Relaxed point defects in SrGaTaO5 (C2/c)

Each is one defect in a periodic cell, named by the atoms that it adds and removes. Nearby atoms may have rearranged, and its site needn't be the most stable one. Unless it was free, the lattice is the bulk crystal's, which may come from another functional.

One O vacancy (Ga10O49Sr10Ta10, charge +2), loosely relaxed in r2SCAN:
79
Lattice="6.5251 4.6195 -6.8097 7.2991 4.6195 6.8667 10.3682 -4.6195 0.0428" pbc="T T T"
O 16.016 0.571 -5.093
Sr 9.142 3.071 -5.051
Ga 12.783 1.879 -4.982
O 4.649 2.798 -4.073
O 11.495 2.813 -4.09
O 10.102 5.214 -3.97
O 13.607 0.97 -3.597
Ta 11.853 4.649 -3.367
Ta 15.556 -0.032 -3.327
O 10.259 -0.557 -2.879
O 6.931 4.064 -2.854
O 8.807 1.836 -2.764
O 13.708 4.031 -2.751
O 12.275 6.474 -2.664
O 15.867 1.827 -2.626
Ga 14.144 2.342 -2.251
Ga 11.12 -1.727 -1.716
O 7.699 -0.57 -1.704
O 14.642 -0.555 -1.657
Sr 4.217 1.565 -1.68
Ga 7.744 2.87 -1.665
O 11.119 4.029 -1.67
Sr 14.639 6.156 -1.727
Sr 18.088 1.618 -1.575
Ga 21.496 2.883 -1.595
O 17.846 4.109 -1.588
Sr 10.974 1.52 -1.527
O 10.007 -2.785 -0.693
O 13.42 1.829 -0.652
O 6.555 1.874 -0.676
O 12.009 -0.59 -0.556
O 5.139 -0.544 -0.572
O 10.015 6.485 -0.575
O 8.571 4.06 -0.545
O 22.373 4.073 -0.508
O 16.997 6.471 -0.527
Ta 6.928 0.035 0.02
Ta 10.386 4.615 0.05
Ta 13.821 -0.022 0.053
Ta 17.622 4.734 0.2
O 8.778 0.596 0.521
O 12.195 5.154 0.633
O 14.177 -1.866 0.731
O 7.34 -1.822 0.694
O 1.741 0.565 0.656
O 15.604 0.559 0.674
O 14.173 7.374 0.717
O 10.728 2.774 0.753
O 17.615 2.837 0.759
O 19.326 5.163 0.802
Sr 9.698 -1.555 1.63
O 16.358 5.104 1.6
Ga 9.578 1.728 1.745
Sr 6.147 3.061 1.716
Ga 13.056 6.337 1.748
Ga 13.031 -2.873 1.769
O 13.02 0.54 1.772
O 6.212 0.567 1.75
Ga 16.502 1.73 1.778
Sr 12.991 3.029 1.813
O 9.608 5.179 1.76
Sr 20.028 2.986 1.911
O 11.911 -1.85 2.82
O 15.344 2.748 2.781
O 8.448 2.752 2.779
O 10.441 0.557 2.879
O 17.4 0.572 2.895
O 13.909 5.176 2.901
Ta 12.246 0.009 3.468
Ta 8.824 4.607 3.452
Ta 15.706 4.588 3.46
O 10.63 4.054 4.059
O 13.978 -0.582 4.172
O 12.634 1.843 4.173
O 19.577 1.845 4.167
Sr 14.979 1.562 5.175
Ga 11.533 2.921 5.181
O 8.07 4.008 5.16
Ta 7.279 4.606 6.833

One Sr vacancy (Ga10O50Sr9Ta10, charge -2), relaxed in r2SCAN:
79
Lattice="6.5251 4.6195 -6.8097 7.2991 4.6195 6.8667 10.3682 -4.6195 0.0428" pbc="T T T"
O 16.136 0.555 -5.065
Ga 12.715 1.725 -5.057
Sr 9.213 3.063 -5.117
O 4.646 2.765 -4.071
O 11.555 2.752 -4.042
O 10.111 5.159 -4.013
O 13.572 0.56 -3.921
Ta 15.409 0.06 -3.358
Ta 11.9 4.615 -3.366
O 10.252 -0.544 -2.816
O 6.841 4.06 -2.826
O 8.796 1.854 -2.701
O 13.652 4.072 -2.673
O 12.247 6.48 -2.694
O 15.737 1.776 -2.497
Ga 11.129 -1.727 -1.697
O 7.664 -0.573 -1.714
Sr 4.223 1.564 -1.717
Sr 18.064 1.572 -1.652
Ga 7.658 2.878 -1.656
O 11.07 4.044 -1.677
Sr 14.621 6.183 -1.661
O 14.624 -0.601 -1.647
Sr 11.104 1.566 -1.637
Ga 14.6 2.902 -1.625
Ga 21.478 2.916 -1.639
O 18.081 4.05 -1.602
O 10 -2.856 -0.822
O 6.492 1.855 -0.672
O 5.085 -0.502 -0.59
O 12.056 -0.547 -0.64
O 13.452 1.867 -0.6
O 10.007 6.471 -0.643
O 16.958 6.477 -0.606
O 22.373 4.04 -0.475
O 8.531 4.061 -0.531
O 15.493 4.078 -0.514
Ta 10.337 -4.562 0.047
Ta 6.964 -0.037 0.038
Ta 13.825 -0.011 0.023
Ta 10.353 4.607 0.056
Ta 17.308 4.621 0.082
O 8.7 0.689 0.485
O 7.186 -1.881 0.609
O 1.804 0.562 0.574
O 12.163 5.162 0.648
O 14.164 -1.857 0.739
O 15.627 0.542 0.657
O 10.72 2.761 0.737
O 19.098 5.144 0.727
O 14.201 7.377 0.707
O 17.652 2.758 0.771
O 13.014 0.54 1.737
Ga 9.592 1.653 1.741
Sr 6.146 3.026 1.699
O 9.584 5.195 1.742
Ga 13.062 6.365 1.742
Ga 13.02 -2.89 1.757
O 6.193 0.54 1.753
Ga 16.516 1.708 1.775
Sr 13.019 3.026 1.802
Sr 20.003 3.045 1.813
O 16.51 5.219 1.771
O 8.46 2.749 2.743
O 15.385 2.767 2.773
O 12.008 -1.886 2.894
O 17.386 0.523 2.889
O 13.937 5.167 2.856
O 10.495 0.679 2.985
Ta 12.231 -0.029 3.436
Ta 8.822 4.582 3.462
Ta 15.737 4.624 3.465
O 10.65 4.043 4.009
O 14.113 -0.502 4.066
O 19.562 1.844 4.146
O 12.696 1.86 4.158
Sr 14.964 1.566 5.2
Ga 11.559 2.901 5.161
O 8.095 4.013 5.158

One Sr vacancy (Ga10O50Sr9Ta10, charge -1, atomic moments summing to 0.9 μB), relaxed in r2SCAN:
79
Lattice="6.5251 4.6195 -6.8097 7.2991 4.6195 6.8667 10.3682 -4.6195 0.0428" pbc="T T T"
O 16.144 0.57 -5.071
Ga 12.703 1.717 -5.051
Sr 9.199 3.064 -5.11
O 4.645 2.776 -4.068
O 11.55 2.753 -4.045
O 10.117 5.161 -4.027
O 13.571 0.562 -3.916
Ta 15.414 0.073 -3.382
Ta 11.895 4.611 -3.359
O 10.244 -0.544 -2.808
O 6.83 4.058 -2.815
O 8.797 1.854 -2.697
O 13.647 4.07 -2.672
O 12.244 6.48 -2.701
O 15.738 1.778 -2.498
Ga 11.125 -1.735 -1.704
O 7.658 -0.572 -1.711
Sr 4.223 1.575 -1.73
Ga 7.665 2.881 -1.657
O 11.064 4.047 -1.68
O 14.63 -0.59 -1.644
Sr 11.115 1.571 -1.65
Sr 18.059 1.567 -1.635
Ga 14.602 2.903 -1.624
Ga 21.482 2.905 -1.633
O 18.075 4.049 -1.606
Sr 14.604 6.184 -1.645
O 9.998 -2.855 -0.822
O 12.078 -0.556 -0.659
O 6.509 1.848 -0.663
O 5.091 -0.505 -0.598
O 13.459 1.866 -0.593
O 10.004 6.469 -0.642
O 16.956 6.478 -0.602
O 22.372 4.044 -0.484
O 8.53 4.056 -0.523
O 15.491 4.079 -0.511
Ta 10.341 -4.565 0.039
Ta 6.974 -0.031 0.039
Ta 13.832 -0.002 0.038
Ta 10.354 4.61 0.058
Ta 17.304 4.618 0.086
O 8.718 0.666 0.5
O 7.158 -1.887 0.596
O 1.805 0.561 0.565
O 12.162 5.167 0.647
O 14.169 -1.852 0.737
O 15.629 0.541 0.667
O 10.727 2.757 0.728
O 19.092 5.14 0.73
O 14.192 7.382 0.71
O 17.65 2.759 0.771
Ga 13.026 -2.894 1.742
O 6.198 0.533 1.749
O 13.003 0.536 1.741
Ga 9.599 1.672 1.74
Sr 6.146 3.023 1.713
O 9.585 5.191 1.744
Ga 13.057 6.369 1.746
Ga 16.523 1.714 1.784
Sr 13.025 3.037 1.791
Sr 20.007 3.043 1.807
O 16.508 5.22 1.773
O 8.465 2.747 2.748
O 15.382 2.769 2.777
O 12.022 -1.892 2.896
O 17.385 0.524 2.896
O 13.935 5.172 2.862
O 10.487 0.665 2.974
Ta 12.225 -0.032 3.448
Ta 8.823 4.585 3.463
Ta 15.737 4.63 3.459
O 10.657 4.046 4.01
O 14.107 -0.512 4.064
O 19.566 1.844 4.144
O 12.681 1.85 4.152
Sr 14.978 1.567 5.186
Ga 11.546 2.894 5.159
O 8.099 4.012 5.157

One Ga vacancy (Ga9O50Sr10Ta10, charge -3), loosely relaxed in r2SCAN:
79
Lattice="6.5251 4.6195 -6.8097 7.2991 4.6195 6.8667 10.3682 -4.6195 0.0428" pbc="T T T"
Sr 9.279 3.056 -5.156
O 16.153 0.623 -5.061
Ga 12.69 1.752 -5.063
O 4.643 2.794 -4.082
O 11.528 2.788 -4.106
O 13.583 0.57 -3.97
O 10.135 5.183 -3.99
Ta 15.378 0.038 -3.377
Ta 11.912 4.585 -3.345
O 13.721 3.985 -2.801
O 6.804 4.086 -2.811
O 10.127 -0.562 -2.691
O 8.746 1.85 -2.7
O 12.33 6.436 -2.675
O 15.732 1.851 -2.625
Sr 14.938 6.091 -2.163
O 7.441 -0.634 -1.805
Ga 11.143 -1.747 -1.696
Sr 4.19 1.574 -1.677
Ga 7.642 2.912 -1.667
O 11.116 4.013 -1.686
Ga 11.16 7.498 -1.687
O 14.584 -0.537 -1.642
Sr 18.089 1.569 -1.617
Ga 14.56 2.861 -1.621
O 18.245 3.996 -1.5
Sr 10.794 1.483 -1.213
O 10.017 -2.785 -0.663
O 6.512 1.875 -0.653
O 10.018 6.503 -0.666
O 13.421 1.863 -0.579
O 8.545 4.09 -0.588
O 15.542 4.059 -0.619
O 16.954 6.45 -0.637
O 12.009 -0.603 -0.515
O 5.028 -0.53 -0.487
O 22.415 4.053 -0.489
Ta 7.001 0.019 0.028
Ta 13.809 0.007 0.074
Ta 10.375 4.562 0.087
Ta 17.295 4.614 0.084
O 8.796 0.397 0.253
O 1.841 0.577 0.587
O 7.298 -1.873 0.697
O 14.191 -1.845 0.748
O 15.619 0.549 0.678
O 10.78 2.89 0.741
O 12.159 5.224 0.656
O 19.069 5.184 0.743
O 17.638 2.757 0.788
O 14.239 7.44 0.82
Sr 9.627 -1.44 1.705
Ga 2.696 1.737 1.732
Sr 20.024 3.064 1.735
O 9.542 5.28 1.719
Ga 13.064 6.382 1.733
O 6.252 0.555 1.761
O 12.978 0.558 1.764
Ga 16.497 1.73 1.798
Sr 6.147 3.042 1.777
O 16.475 5.183 1.772
Sr 12.892 3.06 1.877
O 15.32 2.782 2.739
O 8.366 2.92 2.721
O 11.922 -1.885 2.805
O 13.888 5.199 2.867
O 17.327 0.628 3.006
O 10.422 0.38 3.198
Ta 8.824 4.568 3.383
Ta 12.207 0.002 3.505
Ta 15.671 4.62 3.48
O 14.171 -0.573 4.009
O 10.668 4.069 4.022
O 19.595 1.92 4.145
O 12.668 1.847 4.183
Sr 15.037 1.534 5.104
Ga 11.566 2.937 5.195
O 8.142 4.025 5.188
Ta 7.333 4.601 6.839

One Ga vacancy (Ga9O50Sr10Ta10, charge -2, atomic moments summing to 0.8 μB), loosely relaxed in r2SCAN:
79
Lattice="6.5251 4.6195 -6.8097 7.2991 4.6195 6.8667 10.3682 -4.6195 0.0428" pbc="T T T"
O 16.149 0.629 -5.06
Sr 9.245 3.067 -5.121
Ga 12.685 1.747 -5.032
O 4.638 2.791 -4.063
O 11.521 2.795 -4.086
O 13.587 0.572 -3.95
O 10.181 5.199 -4.029
Ta 15.394 0.039 -3.377
Ta 11.909 4.588 -3.297
O 10.194 -0.545 -2.757
O 13.727 3.977 -2.814
O 6.814 4.073 -2.812
O 8.772 1.869 -2.711
O 12.335 6.434 -2.654
O 15.751 1.851 -2.623
Sr 14.935 6.085 -2.17
Ga 11.138 -1.742 -1.693
O 7.654 -0.591 -1.675
Sr 4.175 1.598 -1.743
Ga 7.65 2.898 -1.662
O 11.125 4.045 -1.669
Ga 11.153 7.492 -1.669
O 14.6 -0.532 -1.641
Sr 18.101 1.561 -1.614
Ga 14.581 2.863 -1.623
O 18.233 4.002 -1.512
Sr 10.912 1.535 -1.342
O 10.019 -2.785 -0.658
O 5.051 -0.538 -0.585
O 6.505 1.867 -0.646
O 13.431 1.866 -0.593
O 8.546 4.079 -0.585
O 15.539 4.072 -0.613
O 10.022 6.487 -0.646
O 16.954 6.462 -0.634
O 12.005 -0.585 -0.525
O 22.407 4.06 -0.487
Ta 6.815 0.003 0.031
Ta 13.812 0.005 0.056
O 8.804 0.371 0.093
Ta 10.354 4.549 0.132
Ta 17.311 4.607 0.06
O 1.84 0.558 0.583
O 14.187 -1.851 0.72
O 7.258 -1.842 0.717
O 15.605 0.565 0.695
O 10.77 2.847 0.703
O 12.143 5.194 0.718
O 17.622 2.773 0.804
O 19.061 5.192 0.76
O 14.213 7.435 0.858
Sr 9.628 -1.484 1.713
Ga 2.696 1.735 1.709
O 9.511 5.274 1.732
O 6.309 0.581 1.772
O 12.985 0.552 1.758
Ga 16.482 1.742 1.816
Sr 12.912 3.046 1.845
Sr 6.092 3.072 1.822
Sr 20.011 3.063 1.765
O 16.455 5.211 1.757
Ga 13.063 6.354 1.783
O 8.337 2.922 2.709
O 11.928 -1.893 2.793
O 15.318 2.804 2.776
O 17.296 0.635 3.032
O 13.885 5.176 2.958
O 10.428 0.374 3.166
Ta 8.781 4.567 3.397
Ta 15.734 4.647 3.445
Ta 12.219 -0.008 3.475
O 14.163 -0.589 4.013
O 10.636 4.073 4.016
O 12.677 1.849 4.166
O 19.581 1.908 4.152
Sr 15.037 1.523 5.117
Ga 11.516 2.904 5.129
O 8.125 3.996 5.195
Ta 7.327 4.582 6.846

One Ta vacancy (Ga10O50Sr10Ta9, charge -5), loosely relaxed in r2SCAN:
79
Lattice="6.5251 4.6195 -6.8097 7.2991 4.6195 6.8667 10.3682 -4.6195 0.0428" pbc="T T T"
Sr 9.047 3.209 -5.318
O 16.162 0.577 -5.01
Ga 12.657 1.728 -5
O 4.63 2.719 -4.044
O 11.496 2.78 -4.037
O 13.501 0.526 -3.894
O 10.027 5.204 -3.845
Ta 15.412 -0.012 -3.508
Ta 8.447 -0.001 -3.384
Ta 11.825 4.641 -3.329
O 10.296 -0.467 -2.865
O 6.83 4.061 -2.792
O 8.787 1.837 -2.668
O 15.705 1.873 -2.68
O 13.659 4.121 -2.744
O 12.205 6.486 -2.645
Ga 11.126 -1.693 -1.682
Sr 11.155 1.561 -1.69
Ga 7.612 2.843 -1.679
Ga 14.596 2.935 -1.699
O 7.71 -0.588 -1.65
O 14.668 -0.588 -1.604
Sr 17.942 1.532 -1.612
Ga 21.382 2.867 -1.57
O 11.109 3.984 -1.646
O 18.137 4.045 -1.629
Sr 4.056 1.54 -1.471
Sr 14.443 6.306 -1.462
O 9.853 6.259 -0.811
O 9.864 -2.379 -0.678
O 6.488 1.799 -0.653
O 16.911 6.472 -0.714
O 5.162 -0.661 -0.594
O 12.125 -0.507 -0.6
O 13.472 1.935 -0.625
O 15.513 4.064 -0.565
O 8.448 3.931 -0.452
O 21.655 3.928 -0.172
Ta 6.908 -0.048 0.041
Ta 13.92 0.057 0
Ta 10.271 4.563 0.1
Ta 17.284 4.668 0.059
O 2.537 0.69 0.272
O 15.744 0.688 0.551
O 8.678 0.556 0.664
O 10.72 2.685 0.724
O 12.066 5.126 0.699
O 19.031 5.28 0.693
O 7.281 -1.853 0.813
O 17.704 2.82 0.752
O 14.327 6.998 0.778
O 14.339 -1.64 0.911
Sr 9.748 -1.685 1.56
Sr 20.135 3.078 1.57
O 6.054 0.575 1.728
O 13.083 0.635 1.746
Ga 2.811 1.752 1.669
Sr 6.252 3.088 1.711
O 9.524 5.207 1.703
O 16.483 5.207 1.749
Ga 9.596 1.684 1.798
Ga 16.58 1.777 1.778
Sr 13.037 3.058 1.789
Ga 13.065 6.312 1.781
O 11.987 -1.866 2.743
O 10.533 0.498 2.843
O 8.487 2.746 2.78
O 15.404 2.783 2.766
O 17.362 0.558 2.891
O 13.896 5.087 2.964
Ta 12.366 -0.021 3.428
Ta 8.779 4.632 3.607
O 14.164 -0.584 3.946
O 10.69 4.093 3.994
O 12.695 1.84 4.136
O 19.561 1.9 4.144
Ga 11.534 2.891 5.1
O 8.029 4.043 5.109
Sr 15.146 1.41 5.419

One Ta vacancy (Ga10O50Sr10Ta9, charge -4, atomic moments summing to 0.8 μB), loosely relaxed in r2SCAN:
79
Lattice="6.5251 4.6195 -6.8097 7.2991 4.6195 6.8667 10.3682 -4.6195 0.0428" pbc="T T T"
Sr 9.081 3.206 -5.297
O 16.15 0.582 -5.026
Ga 12.66 1.722 -5.01
O 4.621 2.722 -4.038
O 11.497 2.78 -4.05
O 13.5 0.525 -3.895
O 10.042 5.203 -3.883
Ta 15.415 0 -3.511
Ta 8.446 0 -3.385
Ta 11.837 4.634 -3.335
O 10.292 -0.48 -2.854
O 6.83 4.064 -2.804
O 13.663 4.11 -2.753
O 8.791 1.839 -2.677
O 15.704 1.879 -2.689
O 12.215 6.481 -2.648
Ga 11.164 -1.68 -1.694
O 7.715 -0.603 -1.653
Sr 11.158 1.569 -1.689
Ga 7.618 2.849 -1.689
Ga 14.595 2.932 -1.692
O 11.097 3.998 -1.657
O 14.665 -0.579 -1.608
Sr 17.927 1.531 -1.585
Ga 21.392 2.845 -1.578
O 18.116 4.041 -1.627
Sr 4.081 1.553 -1.508
Sr 14.473 6.289 -1.516
O 9.852 6.28 -0.793
O 9.888 -2.395 -0.684
O 6.498 1.797 -0.667
O 16.912 6.478 -0.695
O 5.146 -0.641 -0.586
O 12.12 -0.507 -0.589
O 13.473 1.931 -0.618
O 15.506 4.071 -0.561
O 8.447 3.937 -0.455
O 21.711 3.914 -0.167
Ta 6.907 -0.044 0.042
Ta 13.925 0.057 0.001
Ta 10.267 4.563 0.098
Ta 17.284 4.663 0.057
O 2.491 0.707 0.273
O 15.745 0.682 0.554
O 8.685 0.548 0.661
O 10.718 2.688 0.717
O 12.071 5.126 0.687
O 19.046 5.259 0.683
O 7.279 -1.859 0.794
O 17.693 2.823 0.766
O 14.302 7.018 0.782
O 14.342 -1.658 0.894
Sr 9.717 -1.67 1.614
Sr 20.109 3.064 1.61
O 6.074 0.578 1.726
Ga 2.804 1.776 1.681
Sr 6.266 3.088 1.685
O 9.527 5.198 1.708
O 13.094 0.621 1.757
Ga 9.596 1.686 1.791
Ga 16.573 1.77 1.788
Sr 13.033 3.051 1.787
O 16.476 5.224 1.751
Ga 13.027 6.301 1.791
O 11.976 -1.862 2.748
O 8.488 2.739 2.788
O 15.399 2.782 2.774
O 10.529 0.508 2.851
O 17.361 0.554 2.902
O 13.899 5.1 2.951
Ta 12.355 -0.015 3.436
Ta 8.776 4.618 3.609
O 14.15 -0.583 3.987
O 10.691 4.093 3.995
O 12.694 1.84 4.149
O 19.57 1.896 4.138
Ga 11.531 2.896 5.109
O 8.042 4.038 5.126
Sr 15.112 1.418 5.395

One interstitial O atom (Ga10O51Sr10Ta10, charge -2), loosely relaxed in r2SCAN:
81
Lattice="6.5251 4.6195 -6.8097 7.2991 4.6195 6.8667 10.3682 -4.6195 0.0428" pbc="T T T"
Ga 12.703 1.768 -5.123
Sr 9.256 3.063 -5.066
O 16.228 0.537 -5.002
O 4.621 2.768 -4.111
O 13.61 0.581 -4.003
O 11.565 2.754 -4.023
O 10.132 5.185 -3.935
Ta 8.43 0.008 -3.356
Ta 11.96 4.608 -3.38
Ta 15.382 -0.06 -3.302
O 10.282 -0.537 -2.811
O 13.808 4.082 -2.83
O 8.789 1.839 -2.653
O 6.77 4.05 -2.699
O 15.713 1.822 -2.603
O 12.269 6.482 -2.646
Ga 11.104 -1.711 -1.663
O 7.684 -0.64 -1.715
Sr 18.058 1.611 -1.662
O 17.978 4.091 -1.665
O 14.555 -0.609 -1.63
Sr 11.091 1.565 -1.619
Ga 14.595 2.913 -1.628
Ga 21.491 2.944 -1.621
O 11.314 4.043 -1.638
Sr 14.599 6.21 -1.613
Ga 7.625 2.83 -1.498
Sr 3.947 1.512 -1.429
O 6.261 1.525 -1.327
O 8.73 4.239 -0.857
O 10.012 -2.763 -0.615
O 12.063 -0.577 -0.556
O 13.454 1.876 -0.608
O 16.915 6.489 -0.601
O 10.035 6.561 -0.583
O 15.461 4.082 -0.491
O 22.428 4.089 -0.499
O 5.08 -0.603 -0.391
Ta 6.998 0.224 -0.038
Ta 10.39 4.652 -0.006
Ta 10.39 -4.594 0.062
Ta 13.834 0.028 0.078
Ta 17.283 4.646 0.097
O 7.73 2.198 0.38
O 8.96 0.181 0.475
O 1.885 0.595 0.57
O 15.663 0.556 0.632
O 12.209 5.203 0.623
O 19.117 5.169 0.638
O 7.274 -1.817 0.674
O 10.657 2.794 0.678
O 17.651 2.772 0.746
O 14.196 -1.809 0.836
O 14.228 7.404 0.759
Ga 9.338 1.727 1.496
O 6.179 0.572 1.735
O 9.598 5.16 1.728
Ga 13.057 -2.875 1.825
O 13.08 0.602 1.772
Ga 16.526 1.727 1.781
Sr 12.99 3.07 1.795
Sr 19.957 3.058 1.835
O 16.579 5.217 1.798
Ga 13.075 6.358 1.764
Sr 9.494 -1.625 1.867
Sr 6.074 3.078 1.924
O 10.474 0.631 2.745
O 11.895 -1.841 2.801
O 15.389 2.755 2.786
O 14.005 5.136 2.764
O 17.416 0.546 2.895
O 8.526 2.725 2.907
Ta 12.18 0.065 3.438
Ta 8.867 4.576 3.443
O 14.052 -0.532 4.072
O 10.678 4.108 4.089
O 12.622 1.881 4.16
O 19.515 1.862 4.157
Ga 11.567 2.947 5.247
O 8.11 4.074 5.191
Sr 14.911 1.583 5.276

One interstitial O atom (Ga10O51Sr10Ta10, charge -1, atomic moments summing to 0.9 μB), loosely relaxed in r2SCAN:
81
Lattice="6.5251 4.6195 -6.8097 7.2991 4.6195 6.8667 10.3682 -4.6195 0.0428" pbc="T T T"
Ga 12.7 1.766 -5.113
Sr 9.235 3.065 -5.07
O 16.204 0.537 -5.019
O 4.61 2.761 -4.1
O 13.61 0.588 -3.998
O 11.56 2.761 -4.036
O 10.117 5.177 -3.936
Ta 8.442 0.016 -3.389
Ta 11.94 4.611 -3.374
Ta 15.37 -0.063 -3.312
O 10.273 -0.528 -2.807
O 6.801 4.073 -2.785
O 13.78 4.074 -2.818
O 8.803 1.862 -2.703
O 12.275 6.483 -2.667
O 15.715 1.819 -2.606
Ga 11.095 -1.705 -1.664
O 7.713 -0.562 -1.688
Sr 18.05 1.603 -1.652
O 14.57 -0.606 -1.63
Sr 11.113 1.572 -1.641
Ga 7.649 2.864 -1.621
Ga 14.594 2.907 -1.631
Ga 21.513 2.934 -1.621
O 11.256 4.045 -1.644
O 18.042 4.075 -1.636
Sr 14.604 6.205 -1.623
Sr 3.899 1.516 -1.438
O 6.217 1.694 -1.181
O 8.659 4.211 -0.772
O 10.009 -2.753 -0.611
O 12.063 -0.573 -0.569
O 13.454 1.876 -0.607
O 10.036 6.538 -0.608
O 16.926 6.489 -0.606
O 5.102 -0.569 -0.484
O 15.48 4.081 -0.514
O 22.416 4.096 -0.498
Ta 6.957 0.152 -0.022
Ta 10.371 4.649 0.005
Ta 10.381 -4.596 0.059
Ta 13.832 0.026 0.077
Ta 17.294 4.642 0.086
O 7.795 2.004 0.24
O 8.937 0.224 0.642
O 1.88 0.597 0.556
O 15.656 0.558 0.633
O 12.189 5.191 0.632
O 7.272 -1.807 0.677
O 10.667 2.782 0.698
O 19.113 5.177 0.654
O 14.188 -1.807 0.835
O 17.647 2.776 0.76
O 14.21 7.4 0.751
O 6.15 0.578 1.727
Ga 9.504 1.692 1.661
O 9.584 5.17 1.729
Ga 13.055 -2.882 1.82
O 13.062 0.601 1.768
Ga 16.517 1.728 1.781
Sr 13.01 3.071 1.785
Sr 19.961 3.064 1.816
O 16.56 5.219 1.784
Ga 13.061 6.355 1.764
Sr 9.523 -1.648 1.92
Sr 6.101 3.061 1.856
O 11.915 -1.842 2.817
O 8.493 2.728 2.844
O 15.389 2.765 2.798
O 13.984 5.153 2.804
O 17.388 0.531 2.891
O 10.499 0.612 2.864
Ta 8.837 4.591 3.441
Ta 12.26 0.045 3.471
O 14.096 -0.524 4.068
O 19.489 1.862 4.142
O 10.643 4.085 4.074
O 12.659 1.884 4.164
Ga 11.554 2.93 5.211
O 8.09 4.066 5.176
Sr 14.946 1.608 5.259

One interstitial Sr atom (Ga10O50Sr11Ta10, charge +2), loosely relaxed in r2SCAN:
81
Lattice="6.5251 4.6195 -6.8097 7.2991 4.6195 6.8667 10.3682 -4.6195 0.0428" pbc="T T T"
Ta 6.517 4.601 -6.785
Sr 9.293 3.004 -5.173
O 16.165 0.649 -5.063
Ga 12.679 1.726 -5.105
O 4.618 2.768 -4.096
O 11.592 2.857 -4.122
O 13.547 0.565 -3.963
O 10.172 5.28 -4
Ta 15.361 0.017 -3.411
Ta 11.98 4.681 -3.429
O 6.839 4.072 -2.977
O 8.947 1.81 -2.872
O 13.776 4.08 -2.865
O 10.312 -0.588 -2.849
O 15.746 1.846 -2.682
O 12.234 6.468 -2.47
Ga 7.741 2.832 -2.01
Sr 18.13 1.542 -1.775
Sr 11.203 1.58 -1.786
Ga 11.13 -1.733 -1.669
O 14.658 -0.565 -1.67
Sr 4.252 1.572 -1.728
Ga 14.624 2.911 -1.69
O 17.993 3.995 -1.67
O 11.257 4.063 -1.688
O 7.765 -0.551 -1.642
Sr 14.603 6.175 -1.615
Ga 11.135 7.472 -1.359
O 6.621 1.83 -0.911
O 8.699 3.976 -0.858
O 10.027 -2.768 -0.629
O 12.023 -0.517 -0.578
O 13.523 1.849 -0.616
O 16.942 6.448 -0.627
O 5.126 -0.55 -0.549
O 15.454 4.06 -0.523
O 9.945 6.423 -0.497
O 22.321 4.098 -0.292
Ta 13.823 -0.015 -0.027
Ta 6.91 0.06 0.022
Ta 10.463 4.565 0.002
Ta 17.277 4.576 0.061
O 1.839 0.45 0.53
O 14.111 -1.916 0.604
O 15.732 0.391 0.642
O 19.096 5.165 0.648
O 7.275 -1.773 0.745
O 8.675 0.691 0.657
O 10.778 2.726 0.714
O 17.642 2.714 0.725
O 12.154 5.171 0.711
O 14.189 7.37 0.749
Sr 7.316 3.342 0.882
Ga 2.63 1.656 1.615
O 6.163 0.876 1.708
O 9.387 4.969 1.653
O 16.501 5.123 1.736
Sr 9.585 -1.54 1.751
Ga 9.707 1.701 1.807
Ga 16.529 1.673 1.75
Sr 13.125 3.012 1.751
Sr 19.924 3.007 1.829
Ga 13.093 6.338 1.81
O 13.321 0.435 1.863
Sr 15.367 -1.267 2.596
O 12.01 -1.854 2.753
O 10.565 0.491 2.829
O 15.411 2.691 2.811
O 17.32 0.395 2.865
O 8.573 2.671 2.888
O 13.966 5.141 2.911
Ta 12.292 -0.008 3.514
Ta 15.784 4.544 3.463
Ta 8.844 4.581 3.514
O 19.537 1.823 4.147
O 12.647 1.858 4.13
O 10.631 4.084 4.095
O 14.04 -0.58 4.367
O 7.943 4.029 5.138
Ga 11.536 2.896 5.19
Sr 14.929 1.601 5.346

One interstitial Sr atom (Ga10O50Sr11Ta10, charge +3, atomic moments summing to 0.9 μB), loosely relaxed in r2SCAN:
81
Lattice="6.5251 4.6195 -6.8097 7.2991 4.6195 6.8667 10.3682 -4.6195 0.0428" pbc="T T T"
Ta 16.877 -0.01 -6.711
Sr 9.336 3.013 -5.208
O 16.163 0.668 -5.052
Ga 12.686 1.713 -5.115
O 10.359 5.342 -4.166
O 4.618 2.767 -4.099
O 11.629 2.849 -4.097
O 13.553 0.564 -3.971
Ta 15.359 0.009 -3.409
Ta 12.014 4.624 -3.31
O 6.844 4.081 -2.984
O 10.31 -0.597 -2.856
O 8.958 1.814 -2.884
O 13.829 4.101 -2.88
O 15.742 1.849 -2.683
O 12.24 6.442 -2.435
Ga 7.742 2.831 -2.033
Sr 4.234 1.586 -1.763
Sr 11.209 1.556 -1.789
Ga 11.128 -1.73 -1.659
O 14.66 -0.558 -1.676
Sr 18.086 1.544 -1.738
Ga 14.642 2.906 -1.674
O 11.245 4.038 -1.674
O 17.99 3.992 -1.682
O 7.807 -0.555 -1.648
Sr 14.606 6.194 -1.56
Ga 11.136 7.471 -1.344
O 6.619 1.815 -0.939
O 8.701 3.977 -0.875
O 10.034 -2.761 -0.608
O 5.086 -0.532 -0.553
O 12.028 -0.516 -0.573
O 13.514 1.86 -0.623
O 16.948 6.446 -0.635
O 15.452 4.064 -0.513
O 9.938 6.417 -0.498
O 22.323 4.098 -0.283
Ta 6.887 0.009 -0.096
Ta 13.833 -0.004 -0.032
Ta 10.425 4.572 0.049
Ta 17.294 4.566 0.036
O 1.845 0.442 0.54
O 14.135 -1.905 0.576
O 15.739 0.394 0.63
O 7.247 -1.784 0.699
O 10.728 2.705 0.715
O 17.636 2.716 0.722
O 12.135 5.158 0.723
O 19.084 5.156 0.656
O 8.502 0.735 0.821
O 14.191 7.374 0.769
Sr 7.314 3.347 0.862
Ga 2.629 1.692 1.563
O 6.177 0.9 1.708
Ga 16.523 1.671 1.747
O 9.364 4.96 1.655
O 16.5 5.143 1.715
Sr 9.544 -1.536 1.795
Sr 13.113 3.006 1.755
Sr 19.914 3.01 1.843
Ga 13.094 6.33 1.814
O 13.333 0.431 1.861
Ga 9.692 1.728 1.875
Sr 15.373 -1.293 2.606
O 12.038 -1.879 2.769
O 10.587 0.484 2.81
O 15.408 2.701 2.797
O 17.308 0.397 2.872
O 8.529 2.681 2.921
O 13.967 5.134 2.92
Ta 15.81 4.56 3.403
Ta 12.317 -0.014 3.504
Ta 8.811 4.587 3.544
O 19.528 1.826 4.15
O 12.658 1.852 4.134
O 10.62 4.075 4.075
O 14.048 -0.591 4.367
Ga 11.523 2.887 5.164
O 7.937 4.04 5.159
Sr 14.977 1.581 5.298
